Relaxed structures: P-3m1 BaMg2Sb2(10-11) on P-3m1 Sm2O2S(01-11)

2 cells of BaMg2Sb2(10-11) on 3 of Sm2O2S(01-11), with [2-1-1-3] along [10-1-1]; the film is strained by +0.9% and −0.4% in the plane and +0.1% along its normal. The learned potential PET-MAD placed the film on the substrate, for up to three pairs of terminations. DFT then relaxed up to 6 Å on each side of the interface, with the rest of the substrate held and the rest of the film rigid, and the same atoms of each slab alone.

The interface (12 Ba, 24 Mg, 36 O, 18 S, 24 Sb and 36 Sm atoms), relaxed in r2SCAN+rVV10:
150
Lattice="5.8379 7.5179 0 -5.8379 7.5179 0 0 0 51.2" pbc="T T F"
O 0 3.267 6.734
O -1.946 10.785 6.734
O 1.946 10.785 6.734
S -1.944 7.441 7.275
S 1.947 7.441 7.275
Sm -3.893 9.815 7.275
Sm -0.001 9.815 7.275
Sm 3.89 9.815 7.275
S 0.001 14.959 7.275
Sm -3.893 5.283 7.665
Sm -0.001 5.283 7.665
Sm 3.891 5.283 7.665
O -1.946 4.319 8.341
O 1.946 4.319 8.341
O 0 11.837 8.341
O -3.89 9.247 9.432
O 0.002 9.246 9.432
O 3.894 9.246 9.432
Sm 0 0.71 10.081
Sm -1.946 8.228 10.081
Sm 1.946 8.228 10.081
S -3.893 6.01 10.313
S -0.002 6.01 10.313
S 3.89 6.01 10.313
Sm -1.944 3.784 10.481
Sm 1.947 3.784 10.481
Sm 0.002 11.302 10.481
O 0.002 2.792 11.136
O -1.944 10.31 11.136
O 1.948 10.31 11.136
O 0 0.251 12.286
O -1.946 7.769 12.286
O 1.946 7.769 12.286
Sm -3.892 6.726 13.02
Sm 0 6.726 13.02
Sm 3.892 6.726 13.02
S -1.946 4.533 13.177
S 1.946 4.533 13.177
S 0 12.051 13.177
Sm 0 2.341 13.334
Sm -1.946 9.859 13.334
Sm 1.946 9.859 13.334
O -3.892 8.816 14.068
O 0 8.816 14.068
O 3.892 8.816 14.068
O -3.892 6.258 15.299
O 0 6.258 15.299
O 3.892 6.258 15.299
Sm -1.946 5.215 16.033
Sm 1.946 5.215 16.033
Sm 0 12.733 16.033
S 0 3.022 16.19
S -1.946 10.54 16.19
S 1.946 10.54 16.19
Sm -3.892 8.347 16.347
Sm 0 8.347 16.347
Sm 3.892 8.347 16.347
O -1.946 7.305 17.081
O 1.946 7.305 17.081
O 0 14.823 17.081
O -1.936 4.752 18.297
O 1.98 4.756 18.318
O -0.036 12.279 18.308
Sm 0.039 3.721 19.002
Sm 1.909 11.234 18.96
S 3.889 9.055 19.122
Sm -1.939 11.225 19.117
S -3.87 9.026 19.232
S -0.01 9.026 19.224
Sm -1.917 6.852 19.336
Sm 1.952 6.837 19.401
Sm -0.028 14.363 19.375
O -3.896 5.826 20.011
O 0.009 5.797 20.075
O 3.896 5.788 20.165
O 0.081 3.184 21.22
O 1.84 10.734 21.171
O -1.922 10.75 21.422
Sm 3.869 9.694 21.772
Sm -3.898 9.693 22.097
Sm -3.863 5.309 22.183
Sm 0.053 9.802 22.196
Sm -0.044 5.25 22.322
S -1.893 7.547 22.31
S 1.979 7.568 22.279
S 5.789 7.576 22.289
Sm 3.904 5.323 22.508
O -1.998 4.203 22.644
O 1.878 4.244 23.096
O 0.116 11.925 23.093
Mg -1.574 7.698 24.839
Mg 1.551 4.085 25.027
Sb -4.045 8.841 25.529
Sb -1.082 5.048 25.619
Ba 4.138 9.092 25.748
Ba 1.044 12.794 25.693
Sb 0.564 9.371 25.76
Sb 3.569 5.708 26.042
Mg 0.953 6.715 26.842
Mg -1.92 10.421 26.838
Mg -1.472 4.818 28.416
Mg -4.391 8.563 28.378
Sb -1.151 2.051 29.182
Sb -4.071 5.809 29.18
Ba 1.162 9.854 29.387
Ba 4.092 6.102 29.461
Sb 0.581 6.393 29.678
Sb -2.338 10.152 29.678
Mg 0.915 3.637 30.514
Mg -2.004 7.396 30.514
Mg 4.331 9.309 32.055
Mg 1.412 13.068 32.055
Sb 4.666 6.557 32.889
Sb 1.747 10.316 32.889
Ba 1.145 6.838 33.129
Ba -1.773 10.597 33.129
Sb 0.546 3.358 33.37
Sb -2.373 7.117 33.37
Mg -2.04 4.362 34.206
Mg -4.959 8.121 34.206
Mg 4.295 6.274 35.747
Mg 1.376 10.033 35.747
Sb 1.712 7.282 36.58
Sb -1.207 11.041 36.58
Ba 1.11 3.804 36.82
Ba -1.809 7.563 36.82
Sb -2.409 4.083 37.061
Sb -5.328 7.842 37.061
Mg 3.763 8.845 37.897
Mg 0.844 12.604 37.897
Mg 1.341 6.999 39.439
Mg -1.578 10.758 39.439
Sb 1.676 4.247 40.272
Sb -1.242 8.006 40.272
Ba -1.844 4.528 40.512
Ba -4.763 8.287 40.512
Sb 3.393 8.573 40.778
Sb 0.474 12.332 40.778
Mg 3.712 5.81 41.589
Mg 0.793 9.569 41.589
Mg 1.234 3.892 43.076
Mg -1.685 7.651 43.076
Sb -1.303 4.936 43.984
Sb -4.223 8.695 43.984
Ba 3.973 9.017 44.221
Ba 1.054 12.776 44.221
Sb 3.362 5.535 44.452
Sb 0.443 9.294 44.452
Mg 0.784 6.547 44.803
Mg -2.135 10.306 44.803

The strained slab of P-3m1 BaMg2Sb2(10-11) alone (12 Ba, 24 Mg and 24 Sb atoms), relaxed in r2SCAN+rVV10:
60
Lattice="5.8379 7.5179 0 -5.8379 7.5179 0 0 0 33.6" pbc="T T F"
Mg 1.528 4.187 6.989
Mg -1.391 7.946 6.988
Sb -1.051 5.199 7.311
Sb -3.97 8.958 7.311
Ba 4.191 9.251 7.572
Ba 1.272 13.01 7.572
Sb 3.631 5.812 7.777
Sb 0.712 9.571 7.777
Mg 1.088 6.853 8.696
Mg -1.831 10.611 8.696
Mg -1.411 4.923 10.183
Mg -4.33 8.682 10.183
Sb -1.088 2.165 11.006
Sb -4.007 5.924 11.006
Ba 4.145 6.208 11.267
Ba 1.226 9.967 11.267
Sb 0.63 6.496 11.507
Sb -2.289 10.254 11.507
Mg 0.964 3.74 12.343
Mg -1.955 7.499 12.343
Mg -1.458 1.893 13.884
Mg -4.377 5.652 13.884
Sb 4.715 6.66 14.718
Sb 1.796 10.419 14.718
Ba 1.195 6.941 14.958
Ba -1.724 10.7 14.958
Sb 0.595 3.461 15.199
Sb -2.324 7.22 15.199
Mg -1.99 4.465 16.035
Mg -4.909 8.224 16.035
Mg 4.345 6.377 17.576
Mg 1.426 10.136 17.576
Sb 1.761 7.384 18.409
Sb -1.158 11.143 18.409
Ba 1.159 3.906 18.649
Ba -1.759 7.665 18.649
Sb -2.359 4.186 18.89
Sb -5.278 7.945 18.89
Mg 3.812 8.948 19.727
Mg 0.893 12.707 19.727
Mg 1.39 7.101 21.268
Mg -1.528 10.86 21.268
Sb 1.726 4.35 22.101
Sb -1.193 8.109 22.101
Ba -1.795 4.631 22.341
Ba -4.714 8.39 22.341
Sb 3.442 8.675 22.607
Sb 0.523 12.434 22.607
Mg 3.762 5.913 23.418
Mg 0.842 9.672 23.418
Mg 1.283 3.994 24.905
Mg -1.636 7.753 24.905
Sb -1.254 5.039 25.813
Sb -4.173 8.798 25.813
Ba 4.022 9.119 26.05
Ba 1.103 12.878 26.05
Sb 3.411 5.637 26.281
Sb 0.492 9.396 26.281
Mg 0.834 6.65 26.632
Mg -2.085 10.409 26.632
